Relaxed crystal structures

MgAg6Al3 (P21/m), relaxed in r2SCAN:
{"group": "P2_1/m", "cell": {"a": 8.5, "b": 4.272, "c": 9.23, "beta": 96.29}, "sites": [["Mg", "2e", 0.0601, 0.25, 0.396], ["Ag", "2e", 0.1567, 0.25, 0.7116], ["Ag", "2e", 0.3774, 0.25, 0.3051], ["Ag", "2e", 0.533, 0.25, 0.8998], ["Ag", "2e", 0.7371, 0.25, 0.4832], ["Ag", "2e", 0.8374, 0.25, 0.7892], ["Ag", "2e", 0.9475, 0.25, 0.0932], ["Al", "2e", 0.2463, 0.25, 0.0158], ["Al", "2e", 0.4464, 0.25, 0.6024], ["Al", "2e", 0.6608, 0.25, 0.1875]]}

LaMg4Al2 (P42/mnm), relaxed in r2SCAN:
{"group": "P4_2/mnm", "cell": {"a": 8.508, "c": 4.57}, "sites": [["La", "2b", 0, 0, 0.5], ["Mg", "8i", 0.0953, 0.3408, 0], ["Al", "4g", 0.2094, 0.7906, 0]]}

LaMg4Al2 (Pnnm), no spin, relaxed in r2SCAN:
{"group": "Pnnm", "cell": {"a": 7.736, "b": 8.946, "c": 4.734}, "sites": [["La", "2b", 0, 0, 0.5], ["Mg", "4g", 0.0704, 0.3415, 0], ["Mg", "4g", 0.3431, 0.1158, 0], ["Al", "4g", 0.2439, 0.8148, 0]]}

SrMg5Al2 (Immm), relaxed in r2SCAN:
{"group": "Immm", "cell": {"a": 4.478, "b": 8.341, "c": 10.732}, "sites": [["Sr", "2a", 0, 0, 0], ["Mg", "2d", 0.5, 0, 0.5], ["Mg", "8l", 0, 0.1812, 0.3448], ["Al", "4j", 0.5, 0, 0.2409]]}

LaMg8Al4 (I4/mmm), relaxed in r2SCAN:
{"group": "I4/mmm", "cell": {"a": 9.861, "c": 5.71}, "sites": [["La", "2a", 0, 0, 0], ["Mg", "8i", 0.3509, 0, 0], ["Mg", "8j", 0.2833, 0.5, 0], ["Al", "8f", 0.25, 0.25, 0.25]]}

Mg2Al7 (P-31m), relaxed in r2SCAN:
{"group": "P-31m", "cell": {"a": 5.02, "c": 7.081}, "sites": [["Mg", "2c", "1/3", "2/3", 0], ["Al", "1a", 0, 0, 0], ["Al", "6k", 0.3287, 0, 0.34]]}

Mg2Al7 (C2/m), relaxed in r2SCAN:
{"group": "C2/m", "cell": {"a": 9.229, "b": 4.046, "c": 8.711, "beta": 108.75}, "sites": [["Mg", "4i", 0.6656, 0, 0.222], ["Al", "2a", 0, 0, 0], ["Al", "4i", 0.3322, 0, 0.111], ["Al", "4i", 0.0012, 0, 0.3372], ["Al", "4i", 0.3363, 0, 0.4449]]}

Mg2Al7 (P-31m), relaxed in PBEsol:
{"group": "P-31m", "cell": {"a": 5.047, "c": 7.12}, "sites": [["Mg", "2c", "1/3", "2/3", 0], ["Al", "1a", 0, 0, 0], ["Al", "6k", 0.3291, 0, 0.3402]]}
